Relaxed point defects in W2C (Pbcn)

Each is one defect in a periodic cell, named by the atoms that it adds and removes. Nearby atoms may have rearranged, and its site needn't be the most stable one. Unless it was free, the lattice is the bulk crystal's, which may come from another functional.

One interstitial He atom (C24HeW48), relaxed in PBEsol with the lattice free:
73
Lattice="4.7429 -6.0448 5.1864 4.7401 -6.0427 -5.1813 14.2125 -0.0093 0.004" pbc="T T T"
C 7.112 -6.766 -3.886
C 11.84 -6.763 -3.889
C 16.575 -6.771 -3.881
W 8.273 -8.3 -3.007
W 12.998 -8.307 -3.008
W 17.741 -8.312 -3.017
W 8.313 -5.286 -3.013
W 13.062 -5.302 -3.002
W 17.794 -5.297 -3.004
W 5.896 -6.782 -2.162
W 10.638 -6.787 -2.166
W 15.355 -6.782 -2.178
W 5.943 -3.764 -2.162
W 15.401 -3.739 -2.193
W 10.661 -3.783 -2.147
C 9.483 -8.315 -1.294
C 14.203 -8.319 -1.297
C 18.962 -8.314 -1.281
C 7.114 -5.298 -1.3
C 11.838 -5.31 -1.286
C 16.526 -5.258 -1.319
C 4.737 -2.275 -1.289
C 9.466 -2.269 -1.287
C 14.22 -2.274 -1.285
W 17.713 -6.745 -0.548
W 8.3 -9.832 -0.437
W 13.015 -9.806 -0.413
W 17.748 -9.781 -0.416
W 8.331 -6.766 -0.411
W 13.054 -6.776 -0.405
W 8.261 -3.75 -0.403
W 12.992 -3.783 -0.401
W 3.515 -3.747 -0.418
W 13.047 -0.753 -0.416
W 3.587 -0.731 -0.416
W 8.303 -0.73 -0.427
W 20.387 -8.538 0.297
W 10.647 -11.333 0.427
W 15.368 -11.331 0.42
W 20.104 -11.338 0.417
W 10.685 -8.31 0.424
W 15.409 -8.298 0.423
W 10.626 -5.294 0.435
W 15.368 -5.297 0.446
W 5.955 -5.203 0.432
W 5.944 -2.265 0.421
W 10.67 -2.27 0.434
W 15.425 -2.262 0.43
He 18.808 -7.373 0.842
C 9.483 -9.793 1.304
C 14.22 -9.792 1.303
C 18.922 -9.734 1.296
C 7.031 -6.819 1.275
C 11.841 -6.773 1.305
C 16.64 -6.807 1.295
C 9.466 -3.755 1.307
C 14.211 -3.753 1.299
C 4.723 -3.738 1.301
W 8.292 -8.29 2.173
W 13.003 -8.313 2.181
W 8.303 -5.308 2.155
W 13.047 -5.289 2.179
W 17.782 -5.289 2.167
W 17.557 -8.457 2.357
W 10.635 -6.781 3.016
W 15.364 -6.778 3.012
W 10.675 -3.764 3.016
W 15.433 -3.79 2.99
W 5.97 -3.739 3.003
W 5.919 -6.757 3.061
C 7.121 -5.287 3.892
C 11.841 -5.288 3.895
C 16.591 -5.321 3.884
